Relaxed structures from a DFT study of these cases:
- an O vacancy with added F near the interface of amorphous Al2O3 on amorphous InGaZn4O7
- an O vacancy near the interface of amorphous Al2O3 on amorphous InGaZn4O7

They can include metastable forms and reference structures, such as a clean host or a free molecule. Learned potentials proposed many of the starting structures, and made any amorphous part.

A periodic cell (Al52FGa11In11O155Zn44, net moment 1 μB), relaxed in r2SCAN:
274
Lattice="11 0 0 0 11 0 0 0 25.5228" pbc="T T T"
O 2.167 0.305 0.002
Al 3.608 1.342 0.039
Zn 3.57 4.383 0.042
Zn 0.55 1.331 0.176
O 5.516 3.884 0.173
O 8.557 7.75 0.171
Zn 2.281 6.912 0.303
Al 10.675 4.587 0.361
Zn 10.517 7.901 0.444
Zn 5.079 8.627 0.371
Ga 6.638 0.494 0.512
O 7.003 9.726 0.577
In 7.549 5.819 0.658
O 3.192 8.809 0.775
Zn 8.615 2.302 1.417
O 2.99 5.594 1.444
O 6 7.199 1.435
O 3.954 1.857 1.703
O 10.425 1.557 1.826
O 6.871 1.355 2.124
O 7.761 3.977 2.067
O 0.849 7.6 2.114
In 7.745 8.452 2.114
O 10.85 4.478 2.153
In 5.705 3.189 2.268
Zn 4.456 6.513 2.387
Zn 1.354 5.713 2.582
O 8.675 6.598 2.575
Zn 2.357 8.869 2.601
Zn 10.703 10.891 2.766
Ga 3.051 0.943 3.045
O 9.54 9.358 2.959
O 1.67 10.661 3.04
Zn 0.33 2.773 3.164
O 4.869 4.87 3.326
Zn 10.476 7.674 3.546
In 8.946 4.814 3.638
O 3.79 7.905 3.63
O 6.953 9.585 3.653
O 2.157 2.414 3.811
O 4.392 10.978 3.842
Zn 6.305 0.619 3.856
O 5.501 2.506 4.376
Zn 5.276 8.936 4.436
O 1.957 5.461 4.453
Ga 8.652 10.015 4.601
O 10.204 3.36 4.713
In 3.428 3.833 4.661
O 10.291 0.165 4.781
Zn 5.743 5.742 4.833
O 0.93 8.377 4.883
O 9.957 6.303 5.044
Zn 2.613 7.3 5.093
Zn 1.059 10.331 5.103
O 7.568 5.01 5.278
O 7.678 0.438 5.36
O 6.35 7.376 5.578
Zn 4.278 0.491 5.72
In 0.386 4.816 5.752
O 8.92 8.642 5.804
Zn 9.445 1.564 5.916
Ga 8.132 6.857 5.911
O 4.652 4.644 6.093
O 2.421 0.19 6.191
In 6.46 3.227 6.168
O 5.1 9.751 6.198
In 10.752 7.954 6.62
O 1.837 3.548 6.654
O 3.282 7.727 6.856
Zn 6.66 10.803 6.915
O 5.39 1.451 7.031
Zn 1.516 1.62 7.015
O 8.213 2.466 7.139
Zn 5.351 8.165 7.257
O 0.595 6.155 7.425
Zn 2.766 9.577 7.452
O 10.711 1.451 7.606
O 0.774 9.425 7.6
O 8.754 6.889 7.732
Zn 4.694 5.107 7.969
O 6.274 4.041 8.2
Zn 2.348 6.782 8.241
O 6.741 9.603 8.437
Zn 9.736 2.864 8.542
Ga 1.995 3.801 8.515
O 5.615 6.749 8.52
Zn 4.246 1.17 8.578
Zn 0.048 10.829 8.688
Zn 7.024 2.351 8.782
Zn 7.321 5.619 8.848
O 2.555 2.074 8.891
Zn 10.277 5.713 8.94
O 3.832 10.289 8.93
O 3.133 5.098 9.107
In 8.366 8.506 9.142
O 8.814 4.474 9.334
O 0.415 3.991 9.405
O 9.506 10.138 9.703
O 5.713 1.397 9.91
O 2.415 7.682 9.887
O 8.591 2.044 10.058
Zn 5.71 10.243 10.093
O 10.46 7.127 10.248
O 1.143 10.95 10.332
O 7.54 7.068 10.4
Zn 5.527 7.271 10.379
In 2.853 9.582 10.716
Ga 8.585 0.38 10.821
In 2.173 1.692 11
Ga 8.452 3.674 11.105
Ga 1.092 7.263 11.075
Zn 3.488 5.113 11.193
O 4.801 8.842 11.231
O 6.625 3.915 11.31
Ga 5.437 2.482 11.366
Zn 0.438 4.393 11.37
O 7.174 10.414 11.373
O 3.733 3.191 11.469
Zn 10.81 9.964 11.541
Zn 8.999 6.927 11.701
O 3.548 0.311 11.774
O 9.637 4.927 11.84
O 4.957 6.144 11.927
O 1.736 5.758 12.035
O 1.223 8.799 12.061
O 9.797 0.44 12.19
O 0.754 2.666 12.162
O 9.424 8.699 12.529
Zn 6.492 5.303 12.739
O 8.452 2.612 12.841
Zn 4.778 7.858 12.975
Zn 7.757 9.627 13.034
O 5.657 1.66 13.116
Ga 10.2 2.015 13.15
Al 4.156 0.541 13.388
O 8.034 6.256 13.533
Zn 9.716 5.309 13.809
O 3.056 7.549 13.845
Zn 4.359 3.265 14.04
Al 2.074 6.079 13.971
Zn 10.734 8.523 13.957
Ga 7.144 2.431 14.115
O 6.354 8.345 14.092
O 3.207 1.677 14.224
Zn 1.593 2.685 14.159
O 2.789 4.449 14.217
O 6.254 4.107 14.329
O 0.309 6.606 14.254
O 4.245 10.002 14.305
O 0.21 1.246 14.425
O 10.492 3.682 14.352
O 7.228 10.658 14.626
O 1.205 9.632 14.751
Al 7.64 7.366 14.884
Al 2.836 8.955 14.887
Al 5.789 9.785 15.269
O 9.174 8.082 15.381
Al 0.373 10.986 15.559
O 7.81 1.919 15.769
Al 8.155 0.207 16.008
Al 6.021 4.824 16.046
O 4.478 5.713 16.032
O 1.992 6.041 16.015
O 9.735 10.459 16.044
O 4.603 3.236 16.1
Al 10.739 3.733 16.076
Al 3.058 4.417 16.129
Al 0.339 6.644 16.099
O 1.508 3.283 16.221
O 7.048 6.449 16.269
O 5.317 0.176 16.546
O 10.156 5.386 16.489
O 3.211 8.483 16.541
O 6.373 8.922 16.719
O 0.417 8.24 16.925
O 1.021 0.527 17.016
O 7.468 4.216 16.985
Al 9.728 8.868 16.951
Al 4.841 1.802 17.095
O 9.883 2.824 17.246
Al 3.461 6.509 17.354
Al 1.629 2.027 17.509
Al 7.976 2.59 17.538
Al 8.541 5.578 17.549
O 7.71 0.076 17.744
F 9.276 7.292 17.742
Al 6.351 7.51 17.849
Al 1.945 8.718 17.772
O 3.296 1.573 17.942
O 3.113 4.713 17.917
Al 6.077 10.29 17.985
O 6.155 2.385 18.189
O 4.904 6.664 18.447
O 2.352 7.221 18.571
O 9.552 9.557 18.648
O 7.382 6.403 18.774
O 1.097 2.962 18.908
O 2.217 10.05 18.856
O 8.771 1.966 19.123
Al 10.201 3.13 19.091
O 9.191 4.653 19.066
O 5.986 8.871 19.103
Al 8.95 0.194 19.235
O 5.077 0.17 19.322
Al 3.311 0.382 19.261
Al 2.525 4.194 19.475
Al 5.694 3.051 19.74
Al 5.215 5.931 20.042
Al 9.95 8.51 20.004
O 3.899 3.061 20.122
O 1.137 5.302 20.052
O 6.389 4.605 20.173
Al 8.121 5.554 20.199
O 0.682 8.405 20.154
O 10.683 0.303 20.289
Al 1.993 6.983 20.3
O 9.188 7.039 20.423
Al 1.153 10.147 20.424
O 3.58 5.566 20.616
Al 5.014 8.635 20.572
O 7.756 10.832 20.555
O 2.437 0.425 20.808
Al 6.095 0.327 20.859
O 10.524 3.071 20.941
O 3.279 8.335 20.963
O 5.868 2.035 21.177
O 5.823 7.157 21.198
Al 0.578 4.387 21.422
O 9.513 9.193 21.629
Al 10.729 1.472 21.673
O 5.273 9.982 21.663
Al 4.227 2.618 21.869
O 8.396 5.534 22.04
O 2.179 3.767 22.06
O 1.817 6.626 22.125
Al 9 7.312 22.162
Al 8.411 10.497 22.218
O 0.952 10.05 22.372
O 9.223 1.149 22.532
Al 3.282 5.338 22.492
Al 2.328 0.314 22.592
Al 2.946 8.07 22.735
O 3.932 1.145 22.817
O 4.691 4.072 22.836
O 6.83 0.308 23.013
O 1.046 1.621 22.954
O 10.8 4.8 22.984
O 7.615 7.929 23.009
Al 5.952 7.221 23.08
O 4.186 6.836 23.166
O 10.415 7.481 23.256
O 7.546 3.381 23.41
Al 8.966 4.569 23.357
Al 10.605 9.297 23.362
Al 5.056 10.561 23.392
O 3.247 9.834 23.498
Al 7.881 1.658 23.556
Al 0.799 6.356 23.649
Al 1.623 3.279 23.782
O 8.961 9.944 23.888
Al 6.031 4.216 23.998
O 2.279 5.104 24.102
O 5.744 8.866 24.098
O 6.511 5.882 24.214
O 1.909 7.862 24.213
Al 7.695 8.887 24.547
O 2.989 2.736 24.783
Al 2.105 9.556 25.01
O 5.039 0.402 25.099
O 0.378 3.166 25.121
O 9.068 4.735 25.14
O 0.282 9.531 25.091
O 8.01 1.473 25.283
O 0.338 6.15 25.434

A periodic cell (Al52FGa11In11O155Zn44, charge -1), relaxed in r2SCAN:
274
Lattice="11 0 0 0 11 0 0 0 25.5228" pbc="T T T"
Al 3.606 1.336 0.042
Zn 3.563 4.387 0.037
Zn 0.547 1.321 0.189
O 5.511 3.878 0.176
O 8.552 7.74 0.169
Zn 2.252 6.931 0.343
Al 10.671 4.576 0.359
Zn 10.509 7.894 0.443
Zn 5.074 8.617 0.372
Ga 6.636 0.485 0.515
O 7.002 9.717 0.575
In 7.546 5.806 0.661
O 3.19 8.812 0.782
Zn 8.614 2.286 1.431
O 2.985 5.589 1.443
O 5.996 7.188 1.433
O 3.949 1.847 1.706
O 10.424 1.542 1.835
O 6.868 1.347 2.125
O 7.758 3.965 2.069
O 10.847 4.465 2.15
O 0.855 7.588 2.104
In 7.744 8.441 2.113
In 5.696 3.178 2.273
Zn 4.451 6.505 2.39
Zn 1.351 5.697 2.587
O 8.673 6.585 2.568
Zn 2.354 8.874 2.621
Zn 10.73 10.879 2.797
O 9.54 9.354 2.946
O 1.676 10.656 3.041
Ga 3.049 0.932 3.057
Zn 0.334 2.761 3.166
O 4.862 4.861 3.324
Zn 10.476 7.673 3.545
In 8.946 4.802 3.64
O 3.789 7.896 3.628
O 6.95 9.575 3.644
O 2.16 2.414 3.807
O 4.401 10.968 3.834
Zn 6.305 0.612 3.86
O 5.498 2.503 4.379
Zn 5.273 8.93 4.442
O 1.956 5.447 4.45
Ga 8.645 10.008 4.592
O 10.205 3.345 4.709
In 3.427 3.821 4.677
O 10.287 0.15 4.79
Zn 5.742 5.725 4.831
O 0.914 8.352 4.869
O 9.959 6.277 5.036
Zn 2.602 7.29 5.086
Zn 1.009 10.293 5.239
O 7.568 4.996 5.277
O 7.676 0.43 5.353
O 6.351 7.362 5.561
Zn 4.298 0.485 5.717
In 0.386 4.801 5.753
O 8.925 8.618 5.766
Zn 9.452 1.559 5.919
Ga 8.127 6.848 5.907
O 4.656 4.639 6.099
O 2.446 0.208 6.186
In 6.465 3.214 6.18
O 5.109 9.743 6.201
In 10.737 7.92 6.624
O 1.854 3.557 6.65
O 3.268 7.725 6.838
Zn 6.67 10.792 6.923
O 5.407 1.444 7.029
Zn 1.549 1.626 7.035
O 8.223 2.455 7.141
Zn 5.359 8.149 7.251
O 0.599 6.139 7.427
Zn 2.799 9.579 7.445
O 0.755 9.494 7.459
O 10.732 1.466 7.595
O 8.775 6.898 7.72
Zn 4.712 5.105 7.978
O 6.284 4.031 8.202
Zn 2.365 6.775 8.23
O 6.785 9.614 8.445
Zn 9.745 2.856 8.547
Ga 2.012 3.813 8.515
O 5.619 6.749 8.524
Zn 4.267 1.159 8.58
Zn 0.071 10.833 8.674
Zn 7.039 2.347 8.794
O 2.59 2.093 8.876
Zn 7.333 5.615 8.85
O 3.859 10.28 8.923
Zn 10.289 5.7 8.955
O 3.144 5.11 9.113
In 8.385 8.506 9.166
O 8.828 4.463 9.334
O 0.436 3.987 9.415
O 9.538 10.141 9.703
O 2.375 7.718 9.847
O 5.727 1.392 9.917
O 8.607 2.038 10.07
Zn 5.728 10.232 10.093
O 10.46 7.136 10.234
O 1.184 10.962 10.282
O 7.549 7.056 10.4
Zn 5.543 7.271 10.382
In 2.859 9.592 10.711
Ga 8.606 0.371 10.837
In 2.178 1.688 10.982
Ga 8.464 3.672 11.111
Ga 1.092 7.277 11.071
Zn 3.498 5.108 11.203
O 4.798 8.834 11.232
O 6.635 3.908 11.314
Ga 5.443 2.476 11.371
Zn 0.454 4.391 11.383
O 7.194 10.401 11.377
O 3.739 3.187 11.464
Zn 10.824 9.962 11.509
Zn 9.001 6.926 11.713
O 3.558 0.318 11.777
O 9.651 4.931 11.837
O 4.966 6.137 11.931
O 1.747 5.767 12.028
O 1.239 8.796 12.071
O 9.813 0.436 12.207
O 0.768 2.658 12.165
O 9.41 8.669 12.541
Zn 6.495 5.295 12.745
O 8.464 2.628 12.858
Zn 4.782 7.855 12.973
Zn 7.777 9.615 13.043
O 5.666 1.655 13.122
Ga 10.21 2.004 13.151
Al 4.161 0.54 13.392
O 8.03 6.229 13.551
Zn 9.724 5.31 13.811
O 3.073 7.542 13.863
Zn 10.782 8.533 13.897
Al 2.083 6.082 13.977
Ga 7.151 2.432 14.12
Zn 4.363 3.261 14.053
O 6.356 8.331 14.104
O 3.214 1.675 14.231
Zn 1.599 2.685 14.159
O 2.794 4.449 14.221
O 0.319 6.612 14.249
O 10.52 3.691 14.347
O 6.249 4.099 14.338
O 4.253 10.001 14.307
O 0.208 1.258 14.449
O 7.233 10.645 14.635
O 1.221 9.641 14.751
Al 7.652 7.356 14.888
Al 2.845 8.954 14.89
Al 5.794 9.769 15.27
O 9.18 8.067 15.399
Al 0.377 10.982 15.566
O 7.813 1.91 15.775
Al 8.158 0.197 16.014
O 4.48 5.71 16.044
O 1.988 6.04 16.021
O 4.601 3.232 16.112
Al 10.747 3.738 16.074
Al 3.061 4.42 16.137
Al 6.025 4.827 16.053
Al 0.332 6.654 16.091
O 9.739 10.456 16.054
O 1.515 3.284 16.229
O 7.056 6.446 16.278
O 5.319 0.173 16.549
O 10.155 5.386 16.483
O 3.219 8.488 16.547
O 6.357 8.91 16.73
O 0.429 8.252 16.915
O 1.027 0.521 17.024
O 7.47 4.213 16.983
Al 9.735 8.859 16.952
Al 4.844 1.797 17.099
O 9.891 2.826 17.244
Al 3.462 6.511 17.364
Al 1.63 2.024 17.51
Al 7.983 2.594 17.535
Al 8.532 5.588 17.556
O 7.709 0.058 17.749
F 9.326 7.28 17.766
Al 1.948 8.718 17.771
O 3.297 1.571 17.946
O 3.115 4.713 17.927
Al 6.357 7.499 17.867
Al 6.073 10.278 17.983
O 6.161 2.377 18.194
O 4.894 6.68 18.461
O 2.338 7.22 18.572
O 9.556 9.55 18.654
O 7.389 6.403 18.779
O 1.1 2.955 18.915
O 2.218 10.043 18.865
O 8.778 1.954 19.115
Al 10.203 3.126 19.088
O 9.19 4.643 19.067
O 5.999 8.875 19.119
Al 8.948 0.183 19.231
O 5.072 0.164 19.32
Al 3.308 0.38 19.263
Al 2.528 4.189 19.483
Al 5.698 3.043 19.744
Al 5.224 5.923 20.035
Al 9.953 8.494 20.004
O 3.901 3.047 20.128
O 1.138 5.298 20.056
O 6.386 4.591 20.186
Al 8.121 5.56 20.19
O 0.685 8.403 20.167
O 10.685 0.297 20.296
Al 1.991 6.981 20.299
O 9.223 7.016 20.442
Al 1.153 10.143 20.428
O 3.585 5.555 20.618
Al 5.016 8.623 20.572
O 7.759 10.831 20.56
Al 6.092 0.313 20.845
O 2.438 0.419 20.814
O 10.52 3.066 20.942
O 3.282 8.326 20.97
O 5.87 2.019 21.18
O 5.824 7.148 21.203
Al 0.572 4.383 21.422
O 9.511 9.185 21.632
Al 10.727 1.467 21.674
O 5.276 9.974 21.664
Al 4.234 2.604 21.871
O 8.381 5.527 22.045
O 2.172 3.76 22.058
O 1.819 6.62 22.128
Al 9.005 7.3 22.169
Al 8.412 10.49 22.221
O 0.951 10.045 22.38
O 9.224 1.143 22.538
Al 3.281 5.327 22.488
Al 2.327 0.306 22.598
Al 2.95 8.057 22.74
O 3.933 1.135 22.823
O 4.688 4.057 22.841
O 6.834 0.294 23.028
O 1.046 1.615 22.953
O 10.793 4.795 22.984
O 7.617 7.92 23.012
Al 5.954 7.208 23.078
O 4.188 6.821 23.169
O 10.418 7.474 23.264
O 7.542 3.368 23.415
Al 8.959 4.562 23.355
Al 10.605 9.289 23.363
Al 5.058 10.552 23.393
O 3.249 9.823 23.499
Al 7.882 1.647 23.563
Al 0.805 6.347 23.655
Al 1.623 3.27 23.782
O 8.963 9.935 23.892
Al 6.027 4.206 24
O 2.273 5.092 24.099
O 5.742 8.854 24.099
O 6.51 5.871 24.216
O 1.915 7.85 24.221
Al 7.692 8.88 24.547
O 2.988 2.732 24.786
Al 2.106 9.549 25.01
O 5.036 0.394 25.102
O 0.375 3.155 25.121
O 9.063 4.725 25.139
O 0.282 9.52 25.093
O 8.012 1.465 25.29
O 0.332 6.14 25.434
O 2.164 0.301 25.51

A periodic cell (Al52FGa11In11O155Zn44, charge -1), relaxed in r2SCAN:
274
Lattice="11 0 0 0 11 0 0 0 25.5228" pbc="T T T"
O 2.218 0.294 0.03
Al 3.626 1.369 0.006
Zn 3.549 4.317 0.054
Zn 0.582 1.28 0.231
O 5.495 3.822 0.172
Zn 2.415 6.862 0.235
O 8.596 7.762 0.221
Al 10.701 4.562 0.372
Zn 10.571 7.9 0.422
Zn 5.122 8.628 0.359
Ga 6.651 0.486 0.515
O 6.999 9.713 0.592
In 7.588 5.829 0.67
O 3.235 8.785 0.77
Zn 8.631 2.298 1.421
O 6.022 7.192 1.44
O 3.012 5.566 1.457
O 3.944 1.886 1.68
O 10.424 1.539 1.865
O 6.875 1.355 2.122
O 7.763 3.971 2.073
O 0.84 7.625 2.121
In 7.753 8.453 2.137
O 10.838 4.481 2.176
In 5.707 3.184 2.267
Zn 4.473 6.51 2.384
Zn 1.347 5.742 2.541
O 8.676 6.599 2.614
Zn 2.359 8.867 2.584
Zn 10.722 10.882 2.812
Ga 3.052 0.944 3.018
O 9.532 9.366 2.99
O 1.682 10.657 3.041
Zn 0.342 2.778 3.165
O 4.89 4.87 3.329
Zn 10.47 7.673 3.541
In 8.954 4.802 3.643
O 3.795 7.9 3.617
O 6.95 9.577 3.675
Zn 6.322 0.607 3.843
O 2.168 2.417 3.803
O 4.406 10.979 3.799
O 5.484 2.496 4.384
O 1.95 5.46 4.428
Zn 5.25 8.957 4.431
In 3.432 3.845 4.647
Ga 8.657 10.013 4.626
O 10.212 3.354 4.726
O 10.303 0.157 4.816
Zn 5.754 5.749 4.835
O 0.929 8.369 4.868
O 9.954 6.304 5.062
Zn 2.608 7.29 5.068
Zn 1.06 10.316 5.174
O 7.572 4.999 5.282
O 7.678 0.443 5.357
O 6.372 7.378 5.577
Zn 4.312 0.547 5.67
In 0.392 4.826 5.746
O 8.927 8.646 5.837
Zn 9.457 1.585 5.907
Ga 8.147 6.852 5.918
O 4.651 4.656 6.089
O 2.463 0.242 6.165
In 6.462 3.234 6.169
O 5.053 9.762 6.198
In 10.771 7.956 6.615
O 1.849 3.577 6.65
O 3.288 7.709 6.823
Zn 6.645 10.796 6.9
O 5.411 1.458 7.031
Zn 1.539 1.648 6.998
O 8.219 2.471 7.136
Zn 5.377 8.148 7.235
O 0.597 6.162 7.431
Zn 2.867 9.596 7.376
O 0.82 9.483 7.486
O 10.733 1.486 7.59
O 8.75 6.873 7.743
Zn 4.695 5.117 7.968
O 6.263 4.035 8.201
Zn 2.369 6.791 8.218
O 6.764 9.603 8.411
Zn 9.727 2.871 8.531
Ga 1.997 3.827 8.511
O 5.609 6.754 8.534
Zn 4.253 1.18 8.563
Zn 0.08 10.842 8.623
Zn 7.012 2.343 8.77
Zn 7.315 5.62 8.841
O 2.58 2.108 8.877
Zn 10.261 5.721 8.936
O 3.872 10.293 8.91
O 3.135 5.115 9.12
In 8.359 8.502 9.145
O 8.809 4.469 9.334
O 0.416 4.002 9.404
O 9.536 10.136 9.665
O 5.709 1.391 9.916
O 2.39 7.708 9.854
O 8.579 2.04 10.053
Zn 5.705 10.223 10.058
O 10.447 7.14 10.245
O 1.18 10.966 10.25
O 7.541 7.072 10.417
Zn 5.535 7.272 10.392
In 2.857 9.6 10.668
Ga 8.579 0.368 10.793
In 2.16 1.694 10.968
Ga 1.094 7.251 11.044
Ga 8.437 3.675 11.091
Zn 3.481 5.11 11.208
O 4.779 8.838 11.236
O 6.614 3.906 11.322
O 7.199 10.346 11.314
Ga 5.423 2.476 11.366
Zn 0.426 4.393 11.364
Zn 10.796 9.975 11.393
O 3.719 3.185 11.489
Zn 8.989 6.942 11.729
O 3.508 0.306 11.783
O 9.623 4.927 11.828
O 4.951 6.136 11.94
O 1.718 5.759 12.031
O 1.206 8.804 12.022
O 0.73 2.653 12.144
O 9.786 0.42 12.164
O 9.412 8.654 12.622
Zn 6.482 5.295 12.759
O 8.454 2.633 12.859
Zn 4.755 7.847 12.974
Zn 7.753 9.593 13.003
O 5.643 1.619 13.099
Ga 10.183 1.979 13.115
Al 4.135 0.522 13.386
O 8.02 6.234 13.574
Zn 0.019 8.569 13.668
Zn 9.679 5.271 13.781
O 3.024 7.523 13.859
Zn 4.312 3.248 14.037
Al 2.021 6.059 14.017
Ga 7.116 2.405 14.098
Zn 1.57 2.668 14.127
O 6.374 8.354 14.063
O 3.189 1.645 14.247
O 2.719 4.405 14.203
O 0.232 6.659 14.197
O 6.188 4.059 14.306
O 4.245 9.98 14.312
O 0.191 1.231 14.404
O 10.526 3.709 14.377
O 7.215 10.678 14.574
O 1.244 9.614 14.792
Al 7.585 7.316 14.935
Al 2.868 8.918 14.919
Al 5.81 9.776 15.236
Al 0.358 10.967 15.527
O 7.819 1.898 15.748
O 9.073 7.796 15.81
O 9.703 10.394 15.935
Al 8.133 0.185 15.968
Al 5.895 4.782 16.023
O 4.317 5.657 15.983
O 1.816 5.985 15.967
Al 0.188 6.713 16.027
O 4.59 3.212 16.115
Al 10.771 3.753 16.098
Al 2.959 4.399 16.127
O 6.717 6.406 16.12
O 1.495 3.213 16.239
O 5.34 0.157 16.545
O 10.136 5.401 16.56
O 3.191 8.435 16.564
O 6.45 8.931 16.671
O 7.41 4.17 16.949
O 0.905 0.49 17.032
O 0.341 8.188 17.042
Al 9.728 8.944 16.971
Al 4.836 1.775 17.101
O 9.832 2.904 17.258
Al 3.516 6.436 17.412
Al 1.613 1.947 17.516
Al 7.951 2.527 17.519
Al 8.619 5.313 17.544
O 7.747 0.076 17.724
Al 6.42 7.441 17.724
Al 1.934 8.648 17.814
O 3.287 1.503 17.931
O 3.09 4.668 17.913
Al 6.102 10.252 17.976
O 6.16 2.357 18.189
O 5.044 6.519 18.401
O 7.799 6.579 18.417
O 2.451 7.199 18.607
O 9.491 9.463 18.659
O 2.212 10.017 18.846
O 1.087 2.875 18.907
O 5.94 8.803 19.03
O 8.782 1.946 19.119
Al 10.21 3.113 19.131
O 9.212 4.649 19.132
Al 8.971 0.176 19.247
O 5.113 0.143 19.327
Al 3.338 0.318 19.26
Al 2.518 4.098 19.466
Al 5.75 3.1 19.721
O 6.463 4.705 20.034
O 1.262 5.245 19.956
O 3.952 3.076 20.108
Al 8.124 5.676 20.146
Al 5.2 5.946 20.071
O 0.649 8.369 20.107
Al 9.894 8.508 20.098
O 10.69 0.304 20.266
Al 2.024 6.92 20.308
Al 1.16 10.109 20.432
O 8.709 7.331 20.492
Al 5.041 8.64 20.558
O 7.787 10.794 20.557
O 3.618 5.582 20.66
O 2.448 0.406 20.784
Al 6.136 0.345 20.881
O 10.55 3.132 20.951
O 3.298 8.338 20.959
O 5.931 2.076 21.147
O 5.856 7.164 21.19
F 10.562 6.131 21.307
Al 0.493 4.597 21.409
Al 10.75 1.518 21.647
O 9.646 9.259 21.706
O 5.309 9.978 21.65
Al 4.27 2.631 21.86
O 2.16 3.835 22.055
O 8.385 5.441 22.054
O 1.851 6.617 22.149
Al 9.084 7.148 22.223
Al 8.457 10.495 22.231
O 1.027 10.006 22.364
O 9.248 1.165 22.52
Al 3.297 5.332 22.509
Al 2.356 0.315 22.57
Al 2.974 8.075 22.731
O 3.977 1.134 22.761
O 4.732 4.076 22.824
O 1.061 1.609 22.919
O 6.85 0.321 22.973
Al 6.006 7.212 23.085
O 7.702 7.852 23.068
O 10.877 4.607 23.174
O 4.227 6.852 23.172
Al 8.997 4.491 23.379
O 10.423 7.485 23.408
Al 10.628 9.306 23.37
Al 5.086 10.554 23.381
O 7.55 3.347 23.458
O 3.294 9.84 23.507
Al 7.909 1.635 23.571
Al 1.539 3.311 23.74
Al 0.832 6.353 23.7
O 8.966 9.968 23.919
Al 6.041 4.201 24.023
O 2.328 5.141 24.14
O 5.804 8.873 24.08
O 1.939 7.874 24.219
O 6.506 5.867 24.26
Al 7.74 8.865 24.56
O 2.971 2.721 24.697
Al 2.146 9.558 25.015
O 5.067 0.427 25.075
O 0.321 9.571 25.092
O 0.432 3.113 25.223
O 9.082 4.715 25.167
O 8.045 1.437 25.295
O 0.394 6.126 25.488
